Relaxed surfaces of NaSbO3 (Fd-3m)

Miller indices refer to the conventional cell with roughly a = 10.2 Å. A slab's termination, or an adsorbate's site, needn't be the most stable one. Unless it was free, the lattice is the bulk crystal's, which may come from another functional.

A (111) slab (16 Na, 48 O and 16 Sb atoms), relaxed in r2SCAN with the first 34 atoms held:
80
Lattice="7.2555 0 0 0 12.567 0 0 0 26.6683" pbc="T T F"
Sb 0 0 11.4
Sb 3.628 0 11.4
Sb 1.814 3.142 11.4
Na 5.442 3.142 11.4
Sb 0 6.283 11.4
Sb 3.628 6.283 11.4
Na 1.814 9.425 11.4
Sb 5.442 9.425 11.4
O 0.353 1.891 11.853
O 3.275 1.891 11.853
O 5.442 5.643 11.853
O 3.98 8.174 11.853
O 6.903 8.174 11.853
O 1.814 11.927 11.853
O 1.814 3.549 13.334
O 0.353 6.08 13.334
O 3.275 6.08 13.334
O 5.442 9.832 13.334
O 3.98 12.363 13.334
O 6.903 12.363 13.334
Na 0 2.094 14.363
Na 3.628 2.094 14.363
Sb 1.814 5.236 14.363
Na 5.442 5.236 14.363
Na 0 8.378 14.363
Na 3.628 8.378 14.363
Na 1.814 11.52 14.363
Sb 5.442 11.52 14.363
O 5.442 0.64 15.391
O 0.353 4.393 15.391
O 3.275 4.393 15.391
O 1.814 6.924 15.391
O 3.98 10.676 15.391
O 6.903 10.676 15.391
O 5.895 6.373 7.063
O 3.639 8.387 7.747
O 4.012 2.259 7.884
Sb 2.354 1.332 8.24
Na 6.991 4.687 8.436
Sb 5.174 7.438 8.403
Na 1.859 7.254 8.637
Na 3.53 4.22 8.693
Na 3.801 10.43 8.671
Na 5.611 1.056 8.782
Na 7.218 10.689 8.832
O 3.315 0.049 9.422
O 1.744 2.812 9.42
O 5.644 9.107 9.387
O 0.355 0.192 9.482
O 3.988 6.306 9.455
O 6.829 6.657 9.5
O 0.358 4.418 10.915
O 1.83 6.929 10.945
O 5.422 0.648 11.024
O 3.279 4.385 11.015
O 3.983 10.647 10.963
O 6.914 10.652 11.046
O 7.244 2.095 16.484
O 0.218 8.495 16.645
O 1.861 11.179 16.946
O 4.043 2.292 16.973
O 5.417 4.772 16.998
O 3.165 8.639 17.144
Sb 5.685 1.133 17.321
Sb 7.241 3.922 17.319
Sb 3.571 4.185 17.265
Sb 0.023 10.375 17.328
Sb 3.691 10.542 17.28
Sb 1.648 7.281 17.361
Na 1.909 0.98 17.803
O 0.342 5.842 17.847
O 3.205 6.04 17.839
O 1.863 3.47 17.917
Na 5.476 7.268 17.941
O 5.421 9.819 17.865
O 6.942 12.281 17.903
O 4.124 12.389 17.857
O 6.203 2.681 18.621
O 1.065 9.618 18.95
O 1.021 8.197 19.1

A (110) slab (12 Na, 36 O and 12 Sb atoms), relaxed in r2SCAN:
60
Lattice="7.2555 0 0 0 10.2609 0 0 0 25.7033" pbc="T T F"
Na 5.442 0.959 6.843
Sb 1.814 2.549 7.411
O 0.307 1.365 7.701
O 3.321 1.365 7.701
O 4.7 9.234 7.767
O 6.183 9.234 7.767
O 1.814 9.584 8.997
O 1.814 3.48 9.139
Sb 3.686 0.05 9.22
Sb 7.198 0.05 9.22
O 5.442 6.692 9.295
O 5.442 0.975 9.383
Na 3.699 5.281 9.518
Na 7.185 5.281 9.518
O 0.403 1.324 10.641
O 3.225 1.324 10.641
O 3.96 8.997 10.639
O 6.923 8.997 10.639
Sb 1.814 2.615 11.039
Na 5.442 2.638 11.01
Sb 5.442 7.641 10.951
Na 1.814 7.748 10.958
O 0.337 3.867 11.375
O 3.291 3.867 11.375
O 3.896 6.485 11.448
O 6.987 6.485 11.448
O 1.814 1.841 12.852
O 5.442 4.392 12.852
Sb 0.004 5.168 12.852
Sb 3.624 5.168 12.852
O 1.814 5.849 12.852
O 5.442 8.438 12.852
Na 3.684 10.165 12.852
Na 7.2 10.165 12.852
O 0.337 3.867 14.328
O 3.291 3.867 14.328
O 3.896 6.485 14.255
O 6.987 6.485 14.255
Sb 1.814 2.615 14.664
Na 5.442 2.638 14.694
Na 1.814 7.748 14.746
Sb 5.442 7.641 14.752
O 0.403 1.324 15.063
O 3.225 1.324 15.063
O 3.96 8.997 15.064
O 6.923 8.997 15.064
Na 3.699 5.281 16.186
Na 7.185 5.281 16.186
O 5.442 0.975 16.321
O 5.442 6.692 16.408
Sb 3.686 0.05 16.483
Sb 7.198 0.05 16.483
O 1.814 3.48 16.564
O 1.814 9.584 16.706
O 4.7 9.234 17.936
O 6.183 9.234 17.936
O 0.307 1.365 18.003
O 3.321 1.365 18.003
Sb 1.814 2.549 18.293
Na 5.442 0.959 18.861

A (111) slab (8 Na, 24 O and 8 Sb atoms), relaxed in r2SCAN with the first 17 atoms held:
40
Lattice="7.2555 0 0 -3.6278 6.2835 0 0 0 25.1872" pbc="T T F"
Na 1.814 1.047 10.825
Sb 5.442 1.047 10.825
Na 0 4.189 10.825
Na 3.628 4.189 10.825
O 3.98 0.204 11.853
O 6.903 0.204 11.853
O 5.442 2.735 11.853
O 1.814 0.64 13.334
O -0.353 4.393 13.334
O 3.98 4.393 13.334
Sb 0 0 13.787
Sb 3.628 0 13.787
Sb -1.814 3.142 13.787
Na 1.814 3.142 13.787
O -0.353 1.891 14.239
O 3.98 1.891 14.239
O 1.814 5.643 14.239
O 4.02 0.227 7.161
O 6.863 0.227 7.161
O 5.442 2.688 7.161
Na -1.814 5.236 7.288
Sb -0.044 2.069 7.817
Sb 3.672 2.069 7.817
Sb 1.814 5.287 7.817
O 1.814 1.432 8.101
O 0.333 3.997 8.101
O 3.295 3.997 8.101
O -0.367 1.882 9.718
O 3.995 1.882 9.718
O 1.814 5.66 9.718
O -1.814 3.561 15.692
O -3.264 6.074 15.692
O -0.363 6.074 15.692
Na 0.013 2.102 16.859
Na 3.615 2.102 16.859
Sb -1.814 5.236 16.862
Na 1.814 5.221 16.859
O 1.814 0.721 17.685
O -0.283 4.352 17.685
O 3.911 4.352 17.685

A (331) slab (20 Na, 60 O and 20 Sb atoms), relaxed in r2SCAN with the first 39 atoms held:
100
Lattice="7.2555 0 0 3.6278 15.8131 0 0 0 26.2303" pbc="T T F"
Sb 1.814 3.745 10.99
Na 5.442 3.745 10.99
Sb 3.628 11.652 10.99
Sb 7.256 11.652 10.99
O 9.069 10.889 11.17
O 3.275 2.578 11.627
O 7.608 2.578 11.627
O 5.442 8.392 11.758
O 3.275 13.235 12.118
O 7.608 13.235 12.118
O 3.98 0.081 12.216
O 6.903 0.081 12.216
Na 3.628 6.658 12.167
Na 7.256 6.658 12.167
Na 5.442 14.565 12.167
Sb 9.069 14.565 12.167
O 1.814 4.924 12.576
O 3.98 10.739 12.707
O 6.903 10.739 12.707
O 5.442 2.428 13.164
Sb 3.628 1.665 13.344
Sb 7.256 1.665 13.344
Sb 5.442 9.571 13.344
Na 9.069 9.571 13.344
O 1.814 0.901 13.524
O 3.98 8.404 13.981
O 6.903 8.404 13.981
O 9.069 14.218 14.112
O 3.275 3.248 14.472
O 7.608 3.248 14.472
Sb 1.814 4.577 14.521
Na 5.442 4.577 14.521
Na 3.628 12.484 14.521
Na 7.256 12.484 14.521
O 3.275 5.907 14.57
O 7.608 5.907 14.57
O 5.442 10.75 14.93
O 3.98 0.751 15.061
O 6.903 0.751 15.061
Na 5.442 3.313 6.735
O 3.342 2.117 6.951
O 7.541 2.117 6.951
O 3.178 4.693 7.284
O 7.705 4.693 7.284
Sb 1.814 3.122 7.37
Na 3.821 10.626 7.828
Na 7.062 10.626 7.828
O 7.572 14.603 7.793
O 10.567 14.603 7.793
O 5.442 9.046 7.892
O 5.442 5.462 8.349
O 1.814 6.854 8.494
Na 5.442 13.705 8.496
Sb 3.555 5.913 8.696
Sb 7.328 5.913 8.696
Sb 9.069 13.821 8.657
Na 3.652 0.803 8.813
Na 7.232 0.803 8.813
O 3.175 12.393 9.178
O 7.708 12.393 9.178
O 1.814 2.732 9.289
O 3.968 7.409 9.819
O 6.915 7.409 9.819
Sb 5.442 8.759 9.791
Na 9.069 8.846 9.918
O 3.943 10.01 9.96
O 6.94 10.01 9.96
O 9.069 14.931 10.218
O 3.321 4.897 10.31
O 7.562 4.897 10.31
O 5.442 12.395 10.696
O 9.069 8.269 15.529
Sb 3.628 7.481 15.74
Sb 7.255 7.481 15.74
Na 5.442 15.6 15.719
Sb 9.069 15.46 15.768
O 5.442 6.712 15.898
O 1.814 4.066 16.413
O 3.326 14.256 16.403
O 7.557 14.256 16.403
O 3.702 11.602 16.623
O 7.182 11.602 16.623
Sb 5.442 10.4 16.831
O 4.046 9.04 16.912
O 6.837 9.04 16.912
Na 3.712 2.474 16.983
Na 7.172 2.474 16.983
Na 9.069 9.988 17.13
O 5.442 0.806 17.299
O 3.183 6.533 17.413
O 7.701 6.533 17.413
Sb 3.705 13.049 17.881
Sb 7.179 13.049 17.881
Sb 1.814 5.193 17.967
O 5.442 14.055 18.113
Na 5.442 5.69 18.338
O 5.442 11.505 18.497
O 9.069 12.863 18.621
O 3.308 4.315 18.763
O 7.575 4.315 18.763

A (210) slab (20 Na, 60 O and 20 Sb atoms), relaxed in r2SCAN with the first 40 atoms held:
100
Lattice="10.2609 0 0 -5.1304 11.472 0 0 0 26.8656" pbc="T T F"
O -1.283 10.452 11.202
O -0.784 5.162 11.425
O 3.349 5.162 11.425
O 3.848 11.344 11.648
O -3.848 10.675 11.871
Sb 0 3.442 11.999
Na 5.13 3.442 11.999
Sb -2.565 9.178 11.999
Na 2.565 9.178 11.999
O -1.283 7.68 12.126
O 1.283 7.011 12.349
O 0.784 1.721 12.572
O 6.912 1.721 12.572
O 6.413 7.903 12.795
O 3.848 7.234 13.018
Sb 0 0 13.146
Na 5.13 0 13.146
Na -2.565 5.736 13.146
Sb 2.565 5.736 13.146
O 1.283 4.238 13.274
O -1.283 3.569 13.497
O -1.781 9.751 13.72
O 4.346 9.751 13.72
O 3.848 4.461 13.943
O 6.413 3.792 14.166
Na 2.565 2.294 14.293
Sb 7.696 2.294 14.293
Na 0 8.03 14.293
Sb 5.13 8.03 14.293
O 8.978 0.797 14.421
O 1.283 0.128 14.644
O 1.781 6.31 14.867
O 5.914 6.31 14.867
O 6.413 1.02 15.09
O 3.848 0.351 15.313
Na 0 4.589 15.44
Sb 5.13 4.589 15.44
Sb -2.565 10.325 15.44
Na 2.565 10.325 15.44
O -3.848 8.827 15.568
O 6.754 7.574 7.243
Na 0.286 5.591 7.61
O 1.753 3.965 8
O 1.443 10.263 8.344
O -1.268 9.522 8.381
Sb 5.084 2.295 8.573
Na 2.316 8.011 8.622
Sb -2.472 8.1 8.634
Na 0.132 2.362 8.805
O 3.799 6.032 8.967
O 8.599 0.642 9.129
O 4.338 0.613 9.182
O -1.405 6.637 9.301
Sb 2.597 4.654 9.602
O 1.19 6.112 9.574
Sb 0.063 10.367 9.666
O 6.491 2.515 9.944
O 3.899 3.144 9.85
Na 7.907 4.445 9.857
Na 5.046 10.547 9.907
O -3.477 8.591 10.211
O 0.686 8.59 10.298
O 1.328 3.365 10.548
O 8.993 2.665 10.735
Sb 7.716 1.133 10.79
Na 2.591 1.181 10.836
Sb -0.001 6.868 10.884
Na 4.889 6.869 10.91
O 1.246 11.172 11.031
O 3.824 8.13 15.807
O 8.607 2.941 15.939
O 4.31 2.884 15.991
O 1.248 8.398 16.332
O -1.302 9.131 16.328
Na -0.143 0.998 16.624
Sb 5.095 1.182 16.587
Sb 2.543 6.871 16.555
O 3.894 5.456 16.718
O 6.534 4.626 16.911
Na -2.937 7.037 16.993
O 1.188 4.998 17.21
O -3.417 10.994 17.16
O 0.742 10.97 17.202
Sb 7.799 3.288 17.654
Sb 0.087 9.166 17.757
O 6.266 2.079 17.889
Na 3.133 3.667 17.942
O 3.728 1.337 18.076
O -0.697 7.369 18.146
O -1.483 4.856 18.289
O 8.828 1.942 18.492
O 2.184 6.948 18.456
Sb 0.231 5.772 18.673
Sb -2.462 11.366 18.78
Na 7.282 0.191 19.004
O -1.255 9.934 19.056
O 1.385 9.294 19.178
O 1.583 0.395 20.136
O 0.643 5.66 20.455
Na 1.816 7.616 20.594
